Relaxed structures from a DFT study of these cases:
- Mo in place of one Al atom in the top plane of the Al/Ni-terminated NiAl(110) surface
- Mo in place of one Al atom 2.1 Å below the Al/Ni-terminated NiAl(110) surface
- Mo in place of one Al atom 4.2 Å below the Al/Ni-terminated NiAl(110) surface

They can include metastable forms, forms that only their symmetry keeps from distorting, and reference structures, such as a clean host or a free molecule. Many lattices were held, and may come from another functional. Learned potentials proposed many of the starting structures, and made any amorphous part.

A slab (35 Al, 1 Mo and 36 Ni atoms), relaxed in rev-vdW-DF2 with the first 24 atoms held:
72
Lattice="8.6358 0 0 -2.8786 8.1419 0 0 0 23.7" pbc="T T F"
Ni 0 0 5.5
Al 6.237 0.678 5.5
Ni 3.838 1.357 5.5
Al 1.439 2.035 5.5
Ni -0.96 2.714 5.5
Al 5.277 3.392 5.5
Ni 2.879 4.071 5.5
Al 0.48 4.75 5.5
Ni -1.919 5.428 5.5
Al 4.318 6.106 5.5
Ni 1.919 6.785 5.5
Al -0.48 7.463 5.5
Al 4.318 0 7.535
Ni 1.919 0.678 7.535
Al -0.48 1.357 7.535
Ni 5.757 2.035 7.535
Al 3.358 2.714 7.535
Ni 0.959 3.392 7.535
Al -1.439 4.071 7.535
Ni 4.798 4.75 7.535
Al 2.399 5.428 7.535
Ni 0 6.106 7.535
Al -2.399 6.785 7.535
Ni 3.838 7.463 7.535
Ni 0.004 0.002 9.559
Al 6.233 0.676 9.568
Ni 3.838 1.357 9.582
Al 1.443 2.038 9.568
Ni 7.673 2.712 9.559
Al 5.276 3.39 9.569
Ni 2.885 4.071 9.561
Al 0.48 4.747 9.563
Ni -1.919 5.428 9.561
Al 4.318 6.109 9.563
Ni 1.913 6.784 9.561
Al -0.478 7.466 9.569
Ni 1.921 0.684 11.613
Al -0.479 1.357 11.594
Ni 5.756 2.03 11.613
Al 3.357 2.72 11.618
Ni 0.95 3.395 11.596
Al 7.192 4.069 11.597
Ni 4.799 4.761 11.595
Al 2.4 5.427 11.596
Ni 0 6.095 11.595
Al -2.394 6.787 11.598
Ni 3.848 7.46 11.596
Al 1.441 8.135 11.618
Ni 0.012 0.016 13.62
Al 6.231 0.662 13.64
Al 1.445 2.052 13.64
Ni 7.665 2.698 13.62
Al 5.268 3.4 13.636
Al 0.467 4.741 13.642
Ni -1.919 5.427 13.611
Al 4.331 6.114 13.643
Al -0.47 7.456 13.636
Ni 3.838 1.357 13.662
Ni 2.86 4.12 13.665
Ni 1.938 6.735 13.665
Ni 1.925 0.676 15.557
Ni 5.752 2.038 15.557
Ni 0.942 3.399 15.591
Ni 4.806 4.762 15.589
Ni -0.008 6.094 15.589
Ni 3.855 7.456 15.591
Al -0.48 1.357 15.76
Al 3.344 2.74 15.793
Al -1.435 4.072 15.761
Mo 2.399 5.428 15.761
Al 6.232 6.785 15.761
Al 1.453 8.116 15.793

A slab (35 Al, 1 Mo and 36 Ni atoms), relaxed in rev-vdW-DF2 with the first 24 atoms held:
72
Lattice="8.6358 0 0 -2.8786 8.1419 0 0 0 23.7" pbc="T T F"
Ni 0 0 5.5
Al 6.237 0.678 5.5
Ni 3.838 1.357 5.5
Al 1.439 2.035 5.5
Ni -0.96 2.714 5.5
Al 5.277 3.392 5.5
Ni 2.879 4.071 5.5
Al 0.48 4.75 5.5
Ni -1.919 5.428 5.5
Al 4.318 6.106 5.5
Ni 1.919 6.785 5.5
Al -0.48 7.463 5.5
Al 4.318 0 7.535
Ni 1.919 0.678 7.535
Al -0.48 1.357 7.535
Ni 5.757 2.035 7.535
Al 3.358 2.714 7.535
Ni 0.959 3.392 7.535
Al -1.439 4.071 7.535
Ni 4.798 4.75 7.535
Al 2.399 5.428 7.535
Ni 0 6.106 7.535
Al -2.399 6.785 7.535
Ni 3.838 7.463 7.535
Ni 0.005 0.002 9.559
Al 6.236 0.677 9.567
Ni 3.832 1.355 9.559
Al 1.443 2.038 9.564
Ni -0.956 2.715 9.562
Al 5.277 3.392 9.58
Ni 2.875 4.07 9.562
Al 0.477 4.748 9.565
Ni -1.913 5.43 9.559
Al 4.319 6.108 9.567
Ni 1.914 6.783 9.559
Al -0.48 7.463 9.562
Ni 1.917 0.678 11.594
Al -0.477 1.354 11.6
Ni 5.761 2.015 11.62
Al 3.37 2.72 11.612
Ni 0.96 3.393 11.586
Al 7.185 4.065 11.612
Ni 4.794 4.77 11.62
Al 2.397 5.432 11.6
Ni 0.003 6.107 11.593
Al -2.401 6.791 11.599
Ni 3.838 7.464 11.604
Al 1.441 8.136 11.599
Ni 0.015 0.006 13.636
Ni 3.845 1.333 13.628
Al 1.45 2.033 13.637
Ni -0.945 2.693 13.636
Ni 2.865 4.092 13.636
Al 0.47 4.752 13.637
Ni -1.925 5.452 13.628
Ni 1.906 6.779 13.636
Al -0.479 7.463 13.643
Al 6.248 0.653 13.653
Mo 5.278 3.393 13.718
Al 4.309 6.132 13.654
Ni 1.921 0.677 15.579
Ni 5.782 1.982 15.608
Ni 0.96 3.393 15.569
Ni 4.775 4.803 15.608
Ni 0 6.108 15.579
Ni 3.839 7.464 15.613
Al -0.465 1.349 15.801
Al 3.347 2.703 15.757
Al -1.427 4.082 15.757
Al 2.386 5.437 15.801
Al -2.397 6.79 15.796
Al 1.439 8.137 15.796

A slab (35 Al, 1 Mo and 36 Ni atoms), relaxed in rev-vdW-DF2 with the first 24 atoms held:
72
Lattice="8.6358 0 0 -2.8786 8.1419 0 0 0 23.7" pbc="T T F"
Ni 0 0 5.5
Al 6.237 0.678 5.5
Ni 3.838 1.357 5.5
Al 1.439 2.035 5.5
Ni -0.96 2.714 5.5
Al 5.277 3.392 5.5
Ni 2.879 4.071 5.5
Al 0.48 4.75 5.5
Ni -1.919 5.428 5.5
Al 4.318 6.106 5.5
Ni 1.919 6.785 5.5
Al -0.48 7.463 5.5
Al 4.318 0 7.535
Ni 1.919 0.678 7.535
Al -0.48 1.357 7.535
Ni 5.757 2.035 7.535
Al 3.358 2.714 7.535
Ni 0.959 3.392 7.535
Al -1.439 4.071 7.535
Ni 4.798 4.75 7.535
Al 2.399 5.428 7.535
Ni 0 6.106 7.535
Al -2.399 6.785 7.535
Ni 3.838 7.463 7.535
Al 6.236 0.678 9.575
Ni 3.832 1.35 9.562
Al 1.44 2.04 9.582
Ni -0.96 2.714 9.556
Al 5.276 3.387 9.582
Ni 2.885 4.078 9.562
Al 0.481 4.75 9.575
Ni -1.917 5.43 9.561
Al 4.316 6.11 9.574
Ni 1.919 6.785 9.57
Al -0.478 7.46 9.574
Ni 5.755 8.14 9.561
Ni 1.9 0.658 11.628
Al -0.478 1.353 11.612
Ni 5.78 2.03 11.635
Mo 3.359 2.714 11.645
Ni 0.938 3.399 11.634
Al -1.44 4.075 11.612
Ni 4.817 4.77 11.629
Al 2.398 5.432 11.615
Ni -0.002 6.107 11.623
Al -2.399 6.785 11.614
Ni 3.841 7.463 11.623
Al 1.441 8.138 11.615
Ni -0.959 2.714 13.64
Ni 1.92 6.785 13.646
Al 6.243 0.674 13.673
Ni 3.844 1.344 13.673
Al 1.439 2.036 13.677
Al 5.28 3.393 13.678
Ni 2.875 4.085 13.673
Al 0.475 4.755 13.673
Ni -1.919 5.433 13.65
Al 4.316 6.114 13.67
Al -0.476 7.457 13.67
Ni -2.876 8.138 13.65
Ni 1.921 0.668 15.605
Ni 5.761 2.028 15.607
Ni 0.959 3.4 15.606
Ni 4.798 4.761 15.605
Ni -0.007 6.106 15.604
Ni 3.848 7.464 15.604
Al -0.477 1.365 15.791
Al 3.36 2.714 15.81
Al 7.197 4.064 15.791
Al 2.396 5.446 15.822
Al -2.397 6.785 15.811
Al 1.445 8.124 15.821
